Relaxed structures: amorphous Zn54Ge30Sn16 oxide

A learned potential made each cell by melting and quenching, and DFT then relaxed it at 0 K.

A cell of the glass, with its volume free (Ge12O60Sn7Zn22), relaxed in r2SCAN+rVV10:
101
Lattice="10.6905 0 0 0 10.6905 0 0 0 10.6905" pbc="T T T"
O 0.374 5.192 0.07
O 5.973 3.908 0.208
Zn 6.359 5.709 0.32
O 5.801 7.483 0.309
Zn 10.588 8.844 0.475
O 4.214 9.717 0.742
O 6.806 1.676 0.768
Zn 1.746 6.447 0.794
O 6.931 9.88 0.841
Zn 10.229 3.598 0.928
O 8.244 5.54 0.891
O 1.709 8.564 1.144
Sn 8.371 0.425 1.478
O 9.663 1.896 1.566
Ge 6.371 8.442 1.656
Ge 2.79 9.851 1.75
Ge 5.801 2.909 1.807
O 2.131 0.799 1.852
O 4.083 3.437 1.896
O 10.261 7.155 2.346
O 7.886 7.794 2.321
O 9.951 9.906 2.298
Ge 8.838 6.07 2.452
Zn 0.403 1.189 2.586
O 9.984 4.63 2.643
O 2.094 5.742 2.646
O 7.006 3.63 2.865
O 5.285 1.54 3.028
Zn 3.185 2.172 3.068
O 5.616 8.563 3.218
O 1.16 2.999 3.346
O 5.183 5.649 3.373
Ge 10.11 8.537 3.427
O 7.808 0.488 3.513
O 3.201 9.812 3.487
Ge 0.838 4.729 3.586
Ge 3.519 5.774 3.794
O 7.971 5.944 3.999
Ge 6.383 1.151 4.343
O 0.905 8.413 4.273
Zn 7.207 7.784 4.39
O 0.236 0.656 4.576
Sn 6.507 4.572 4.552
Zn 1.675 10.074 4.732
O 2.557 4.705 4.808
O 3.32 7.209 4.812
O 8.949 8.767 4.821
Sn 4.422 8.896 4.832
Zn 9.142 0.16 4.981
O 0.13 5.577 4.991
O 3.113 2.182 5.074
Zn 1.094 2.234 5.218
O 5.343 0.096 5.349
O 6.832 2.589 5.356
Zn 1.498 6.914 5.605
O 6.026 8.264 5.869
O 4.999 4.589 5.991
Zn 9.389 5.057 6.142
O 2.971 9.713 6.183
O 7.734 0.464 6.267
Zn 3.744 0.809 6.253
O 7.487 5.237 6.266
Sn 3.177 3.857 6.632
Zn 9.515 8.609 6.747
O 9.298 2.917 6.773
O 1.206 3.264 6.785
O 0.571 7.934 6.948
Ge 7.738 2.092 7.04
Zn 6.403 9.792 7.066
O 2.387 5.672 7.436
O 10.324 10.382 7.602
O 3.473 2.032 7.665
Sn 6.113 5.066 7.725
Zn 1.535 9.47 7.676
O 10.2 5.319 7.996
O 6.689 3.123 8.052
O 8.066 8.97 8.12
O 5.113 6.821 8.202
Sn 10.621 3.325 8.315
O 4.292 4.414 8.512
Zn 0.865 6.817 8.493
O 8.1 1.207 8.699
Ge 3.524 6.171 8.775
Ge 9.017 10.383 8.777
O 5.5 9.813 8.858
O 2.613 7.752 8.972
O 7.391 5.994 9.114
Zn 6.472 8.01 9.127
O 2.339 10.509 9.076
Ge 2.711 1.519 9.191
O 1.256 2.478 9.552
Zn 3.751 9.164 9.569
O 10.159 7.584 9.746
O 9.201 3.59 9.785
Sn 9.304 5.766 9.848
Zn 7.383 2.818 9.911
O 4.009 1.809 10.319
Zn 5.459 0.366 10.526
O 3.267 5.674 10.487
O 9.44 10.317 10.475
Zn 3.93 3.826 10.598

A cell of the glass, with its volume free (Ge12O58Sn6Zn22), relaxed in r2SCAN+rVV10:
98
Lattice="10.7084 0 0 0 10.7084 0 0 0 10.7084" pbc="T T T"
Zn 4.582 1.487 0.132
O 3.76 4.682 0.082
O 8.527 4.978 0.225
Ge 7.966 6.703 0.21
O 7.31 8.509 0.388
Sn 9.058 9.459 0.463
Zn 7.516 1.871 0.572
Ge 5.467 4.751 0.55
O 9.796 7.497 0.635
O 1.533 10.213 1.007
O 6.097 0.385 1.11
O 0.594 4.314 1.21
Zn 2.471 3.883 1.31
O 3.114 1.998 1.358
Zn 10.582 2.597 1.91
Ge 2.512 0.498 2.076
O 8.713 2.238 2.052
O 7.925 6.705 2.144
O 5.715 4.717 2.348
O 9.154 9.841 2.369
Zn 10.438 7.041 2.457
Ge 5.645 10.661 2.794
O 2.57 5.081 2.87
O 3.873 10.437 2.926
O 1.19 8.32 2.984
Ge 7.066 5.591 3.174
O 1.252 0.603 3.294
O 4.538 7.093 3.308
Zn 2.968 8.156 3.423
Zn 7.884 8.402 3.407
O 6.21 1.446 3.539
O 0.858 2.973 3.628
O 10.455 5.572 3.698
O 6.25 9.303 3.689
O 7.914 4.216 3.842
Zn 4.263 5.105 3.76
Sn 10.669 9.731 3.762
Sn 8.113 2.071 3.909
Ge 1.216 4.693 3.881
O 9.593 8.097 4.237
O 9.582 0.782 4.441
O 6.849 6.732 4.521
O 4.261 3.351 4.754
Ge 5.181 7.572 4.96
Zn 9.283 4.675 5.074
Sn 0.612 1.593 5.187
O 3.736 8.664 5.209
Zn 5.584 2.113 5.329
O 1.683 4.864 5.594
O 4.477 5.929 5.613
O 0.852 10.262 5.61
O 7.468 2.386 5.736
O 10.185 3.067 5.951
Zn 9.774 7.509 6.056
Zn 3.322 10.331 6.078
O 2.424 1.67 6.174
Sn 3.095 3.661 6.308
O 5.073 0.57 6.375
O 9.597 5.729 6.594
O 5.818 7.644 6.794
O 8.801 8.958 6.821
Zn 10.412 9.847 7.197
Zn 8.669 2.27 7.291
Zn 0.238 4.428 7.327
Ge 5.077 6.018 7.291
O 0.76 7.921 7.429
O 4.355 4.281 7.724
O 10.089 1.001 7.821
Zn 7.336 8.455 7.847
O 3.111 9.632 7.916
Ge 5.686 0.638 8.017
O 1.906 3.542 8.031
O 6.517 5.248 7.989
Ge 2.424 8.042 8.012
Zn 8.372 5.527 8.073
O 3.511 6.625 8.147
Zn 2.518 1.685 8.265
O 6.949 1.848 8.3
O 9.297 3.803 8.499
Zn 5.962 3.461 8.611
O 6.217 9.837 8.707
O 4.384 1.556 8.884
Zn 2.664 5.059 9.169
O 0.691 5.582 9.246
O 8.467 7.155 9.151
O 1.524 0.525 9.329
Zn 10.628 7.453 9.382
Ge 10.348 0.795 9.55
O 10.354 9.624 9.652
O 1.994 8.15 9.793
Ge 2.324 9.857 10.147
Sn 10.228 4.251 10.236
O 8.67 0.59 10.385
O 10.684 2.251 10.548
Zn 5.736 9.441 10.547
O 6.028 3.133 10.699
O 6.178 6.213 10.674
O 3.959 10.149 10.696

A cell of the glass, with its volume free (Ge12O60Sn7Zn22), relaxed in r2SCAN+rVV10:
101
Lattice="10.6699 0 0 0 10.6699 0 0 0 10.6699" pbc="T T T"
O 1.645 6.092 0.015
Zn 2.798 4.404 0.205
O 4.161 5.795 0.339
O 9.342 7.482 0.291
O 7.537 1.859 0.39
O 1.496 8.612 0.746
O 2.515 2.634 0.78
Ge 3.092 7.275 0.773
O 7.062 9.582 0.766
Ge 6.164 8.092 0.861
O 10.235 2.513 1.034
Ge 3.895 1.606 1.097
O 5.149 3.203 1.244
O 10.196 10.322 1.202
Sn 0.281 6.8 1.28
O 4.482 8.301 1.432
O 2.741 0.161 1.542
Zn 8.864 1.07 1.649
Zn 7.84 5.384 1.657
Zn 8.78 8.905 1.685
O 9.821 5.196 1.832
Ge 1.142 10.092 1.939
O 7.101 7.145 2.025
Ge 10.619 3.676 2.269
O 2.255 6.736 2.36
O 4.892 1.142 2.515
Ge 6.025 2.64 2.716
O 1.54 4.227 2.699
O 7.112 4.225 2.996
O 10.359 7.673 3.005
Zn 4.049 9.919 2.961
O 7.469 1.577 3.19
O 0.551 0.601 3.38
O 1.957 9.263 3.376
O 8.583 9.663 3.478
O 5.755 9.325 3.572
Zn 6.304 7.546 3.806
O 10.141 3.268 3.95
Sn 1.468 7.478 4.088
O 5.304 3.217 4.239
O 5.108 6.063 4.258
Sn 7.074 10.532 4.442
Ge 1.896 0.732 4.537
O 2.416 2.382 4.557
Zn 9.384 6.809 4.629
Zn 8.566 2.516 4.729
Sn 1.272 4.036 4.724
Ge 6.395 4.721 4.666
Zn 9.998 10.2 4.745
O 3.515 0.071 4.787
O 0.493 5.918 4.911
O 7.558 6.415 4.891
Zn 4.311 2.018 5.406
O 2.849 7.726 5.532
O 8.656 0.777 5.574
O 7.619 3.814 5.736
O 2.94 4.649 5.691
O 10.233 8.423 5.666
O 5.906 0.855 5.853
O 1.179 0.08 6.039
Sn 4.117 6.231 6.025
O 6.805 9.115 6.07
O 5.503 4.705 6.348
Zn 2.855 9.512 6.315
O 0.968 3.436 6.69
Zn 7.223 7.296 6.735
Ge 5.821 10.199 7.081
O 3.723 2.47 7.261
O 5.246 7.256 7.35
Ge 2.648 3.863 7.434
Ge 10.105 8.759 7.438
Ge 6.806 4.126 7.468
Zn 8.293 1.012 7.559
O 4.153 10.06 7.618
Zn 0.587 0.97 7.705
O 7.687 5.631 7.763
O 3.112 5.678 7.92
O 9.775 10.406 7.882
O 8.682 7.924 8.042
O 1.031 8.353 8.112
O 7.535 2.73 8.266
Zn 10.64 3.984 8.297
O 6.818 10.656 8.423
Zn 3.671 1.092 8.623
Zn 1.45 6.545 8.737
O 10.338 5.73 8.784
O 10.237 2.23 8.912
O 5.543 4.446 8.889
O 1.979 3.69 9.099
Sn 4.781 6.354 9.118
O 1.866 0.53 9.158
Sn 8.544 6.407 9.414
Zn 2.016 9.342 9.562
O 3.385 7.871 9.694
Zn 8.802 2.898 10.017
O 6.453 7.218 9.982
Zn 1.092 2.022 10.248
Zn 6.524 0.384 10.285
O 4.664 1.04 10.271
Zn 6.277 3.481 10.384
O 7.979 4.722 10.487

A cell of the glass, with its volume free (Ge13O60Sn6Zn22), relaxed in r2SCAN+rVV10:
101
Lattice="10.7162 0 0 0 10.7162 0 0 0 10.7162" pbc="T T T"
O 5.181 3.328 0.017
Ge 4.984 9.739 0.279
O 6.09 0.379 0.375
O 2.425 2.56 0.524
Ge 8.704 3.464 0.611
O 2.133 7.678 0.613
O 3.393 10.227 0.8
O 10.01 2.396 1.147
O 6.305 6.156 1.22
Zn 7.767 0.128 1.275
Ge 3.906 3.123 1.271
Zn 2.133 5.862 1.261
O 0.7 10.166 1.35
O 5.579 8.54 1.396
Ge 7.331 7.592 1.498
Ge 2.158 9.197 1.506
Zn 1.009 2.987 1.806
O 3.764 4.807 1.803
O 7.726 3.896 1.973
O 7.929 9.127 2.309
O 0.967 4.897 2.41
O 8.383 6.497 2.526
Zn 9.946 9.493 2.457
O 4.356 2.097 2.617
Zn 5.443 5.339 2.704
O 7.323 1.251 2.793
Zn 4.673 8.385 3.126
O 2.757 8.658 3.065
Ge 7.411 2.887 3.388
O 10.715 7.92 3.418
O 0.998 2.496 3.726
O 5.925 3.823 3.84
O 5.413 6.814 3.944
Ge 9.345 6.938 3.875
O 9.407 10.476 4.011
Zn 7.265 10.482 4.083
Zn 10.192 1.442 4.29
Ge 4.589 2.563 4.342
Sn 1.196 4.465 4.31
O 5.363 9.782 4.284
O 8.83 2.982 4.439
Zn 1.645 8 4.557
O 10.047 5.57 4.781
O 3.491 1.196 4.922
O 3.267 3.701 4.896
O 8.246 7.732 5.062
O 6.088 1.836 5.233
O 1.925 6.121 5.259
Ge 4.14 10.341 5.384
Sn 6.463 6.763 5.589
O 2.677 9.377 5.678
Zn 9.269 9.413 5.677
Zn 1.889 2.042 5.849
O 7.702 10.664 6.046
O 0.254 0.815 6.099
O 0.539 3.668 6.114
Sn 9.258 4.166 6.102
O 7.505 5.101 6.072
Zn 3.366 5.142 6.208
O 0.199 8.44 6.257
O 5.033 5.74 6.734
Ge 7.018 1.514 6.8
Zn 0.531 6.549 6.799
O 5.901 8.12 6.873
O 4.869 10.55 6.981
O 8.559 2.514 7.085
Sn 1.207 10.005 7.052
Zn 6.283 4.487 7.517
O 2.444 0.898 7.55
Zn 6.869 9.543 7.59
Zn 10.047 1.482 7.777
O 5.929 2.688 7.779
O 9.874 5.399 7.803
O 2.979 3.892 7.995
O 2.09 6.616 7.975
O 8.407 8.409 8.171
Zn 5.129 7.199 8.34
O 7.085 0.563 8.393
Ge 3.777 10.494 8.386
O 10.443 10.342 8.492
O 2.41 9.331 8.565
O 6.867 5.757 8.907
Ge 2.78 5.319 8.964
Zn 2.446 2.288 9.128
O 0.404 2.278 9.204
Sn 8.707 6.471 9.233
Zn 0.071 4.177 9.326
O 4.925 9.226 9.295
O 4.134 1.142 9.447
Ge 9.387 9.204 9.441
Zn 1.63 7.811 9.494
Sn 6.071 1.825 9.643
O 4.194 6.121 9.623
O 10.408 7.725 9.606
O 7.866 2.531 10.139
O 1.571 5.08 10.203
Zn 5.727 5.21 10.445
O 9.335 4.894 10.469
O 8.047 7.832 10.611
Zn 10.66 0.94 10.665
O 9.12 10.427 10.678

A cell of the glass, with its volume free (Ge12O60Sn7Zn22), relaxed in r2SCAN+rVV10:
101
Lattice="10.8979 0 0 0 10.8979 0 0 0 10.8979" pbc="T T T"
Zn 2.721 2.098 0.04
O 9.729 5.976 0.023
O 8.738 8.789 0.174
Sn 3.506 5.572 0.331
O 4.164 7.592 0.428
Zn 6.697 4.72 0.498
O 6.885 6.722 0.499
O 1.639 9.348 0.491
O 9.329 2.061 0.967
Ge 10.588 0.818 1.101
O 3.89 1.154 1.26
O 1.226 1.575 1.343
Sn 0.384 5.914 1.28
O 5.015 4.847 1.364
Zn 3.282 9.415 1.398
Zn 5.94 8.022 1.532
Sn 5.793 0.636 1.675
O 2.193 5.161 1.832
O 8.033 4.6 1.853
Zn 9.387 8.781 2.039
O 5.096 9.655 2.011
Ge 9.205 3.362 2.137
O 10.759 4.216 2.258
O 10.306 10.473 2.308
O 10.774 7.401 2.529
Zn 2.588 1.085 2.685
O 6.145 2.33 2.719
O 7.302 0.058 2.942
O 7.629 7.987 2.852
Zn 5.309 4.077 3.089
O 2.551 10.14 3.237
Zn 1.597 4.031 3.337
Zn 7.811 6.03 3.406
O 3.719 7.4 3.6
O 8.972 2.613 3.699
Zn 0.542 10.093 3.861
O 1.983 2.296 4.029
O 3.693 4.409 4.262
O 6.437 5.08 4.26
Sn 7.343 9.402 4.261
Sn 7.231 1.723 4.391
O 1.463 5.713 4.536
O 9.413 5.733 4.471
Ge 3.215 6.056 4.608
Sn 10.875 7.076 4.599
O 9.652 8.945 4.627
Sn 3.509 9.109 4.676
O 1.417 8.531 5.031
O 5.462 9.44 4.977
Zn 9.329 3.97 5.229
O 7.842 0.108 5.429
O 5.546 2.344 5.396
O 0.536 0.296 5.482
Ge 1.136 1.923 5.545
Zn 3.869 3.104 5.766
O 0.124 3.289 5.849
Zn 6.537 4.042 5.849
O 8.02 2.749 6.104
O 7.557 8.307 6.062
O 3.67 6.689 6.199
Ge 9.222 8.718 6.404
O 3.284 10.015 6.422
O 10.393 7.412 6.617
O 2.458 2.159 6.735
Zn 1.317 9.642 6.675
Zn 5.999 9.309 6.912
O 6.36 5.552 7.112
Zn 8.388 0.898 7.156
O 4.11 4.272 7.475
Ge 4.663 6.062 7.531
O 9.079 4.926 7.627
O 9.431 9.955 7.603
Zn 3.194 0.581 7.69
Zn 10.439 3.546 7.782
O 5.276 7.847 7.952
O 6.761 10.781 8.009
O 9.94 1.719 8.087
Zn 10.635 6.36 8.279
O 1.405 10.656 8.292
O 0.799 4.844 8.355
Ge 7.595 5.353 8.373
Zn 2.336 3.828 8.462
O 4.519 1.411 8.886
O 2.764 8.351 8.882
Ge 0.367 0.984 8.963
O 8.053 6.977 8.954
Zn 5.021 3.356 9.066
O 4.318 6.153 9.316
O 10.866 8.068 9.26
Ge 5.773 0.243 9.399
O 1.474 2.22 9.452
O 6.767 4.236 9.497
Ge 4.394 8.055 9.521
Zn 9.553 9.507 9.466
O 4.998 9.676 9.999
Ge 1.495 8.246 10.075
O 3.43 3.797 10.213
O 10.44 0.16 10.334
O 1.659 6.538 10.698
Ge 8.414 7.112 10.684
O 6.607 0.917 10.777

A cell of the glass, with its volume free (Ge12O58Sn6Zn22), relaxed in r2SCAN+rVV10:
98
Lattice="10.7934 0 0 0 10.7934 0 0 0 10.7934" pbc="T T T"
Zn 0.145 1.286 0.123
O 4.887 2.758 0.327
O 0.966 10.437 0.576
O 0.848 2.998 0.704
Zn 2.796 10.654 0.795
Zn 9.704 5.583 0.924
O 9.109 8.956 1.236
O 6.19 0.414 1.308
Zn 2.072 6.115 1.312
Ge 8.362 2.265 1.363
O 5.947 4.94 1.433
Ge 5.604 9.564 1.454
O 9.507 1.055 1.553
O 3.004 4.404 1.73
O 8.084 6.419 1.737
O 9.125 3.904 1.777
O 3.095 1.558 1.874
Ge 2.02 2.967 1.948
O 3.959 9.697 2.044
Zn 10.551 10.113 2.01
O 3.673 6.909 2.084
Sn 5.105 1.815 2.203
O 0.325 5.989 2.285
O 7.01 2.714 2.399
Ge 8.198 8.046 2.389
Sn 7.426 4.787 2.835
O 6.64 8.829 2.794
Sn 4.39 5.263 2.956
O 1.206 8.504 3.156
Zn 3.264 8.313 3.31
O 1.271 3.114 3.563
O 4.784 3.308 3.566
Zn 10.223 3.659 3.611
Ge 0.107 7.184 3.559
O 9.202 7.734 3.808
O 6.115 5.884 3.938
O 10.23 10.391 3.879
O 5.035 0.803 3.997
O 7.622 0.881 4.341
O 8.703 4.581 4.35
O 3.121 5.653 4.494
Zn 6.474 10.191 4.578
O 2.242 0.488 4.733
Zn 1.093 9.773 4.703
Ge 9.222 0.624 4.868
O 10.121 2.153 5.035
Ge 4.906 2.205 5.184
O 0.486 6.59 5.158
O 3.671 8.633 5.158
Zn 6.813 6.957 5.435
Sn 1.356 2.099 5.458
Zn 3.774 10.461 5.631
O 3.335 2.971 5.705
O 6.883 8.795 5.847
Ge 2.713 4.68 5.857
O 6.143 3.17 5.979
Zn 7.992 3.958 5.996
O 1.158 4.015 6.303
O 4.859 0.944 6.518
O 0.795 9.138 6.491
O 9.157 10.704 6.473
Ge 0.083 7.561 6.593
Zn 3.785 7.599 6.726
O 7.026 5.6 6.784
O 9.172 7.444 6.939
O 3.675 5.495 7.142
O 1.202 1.303 7.291
Zn 5.494 4.543 7.344
Zn 6.638 1.59 7.482
Sn 8.046 9.3 7.506
O 8.239 2.87 7.572
Zn 10.789 10.705 7.719
O 1.061 6.73 7.805
Zn 8.164 6.23 8.223
O 4.432 8.281 8.31
O 6.765 10.646 8.265
Zn 1.035 2.822 8.471
O 5.542 2.885 8.694
O 10.543 4.387 8.767
O 9.648 9.605 8.756
O 7.528 7.884 8.978
Zn 5.115 9.962 8.989
O 2.837 3.221 9.121
Ge 9.009 3.253 9.098
Zn 3.342 5.151 9.149
Ge 0.455 5.952 9.239
O 10.168 1.933 9.299
O 5.244 5.471 9.4
Zn 5.674 7.362 9.473
Ge 4.139 2.149 9.584
O 8.064 4.802 9.593
O 3.822 0.456 9.807
O 1.92 5.87 10.188
O 10.046 6.729 10.224
Zn 9.098 8.518 10.172
Sn 6.286 4.083 10.409
O 7.777 2.551 10.491
O 5.709 8.836 10.714
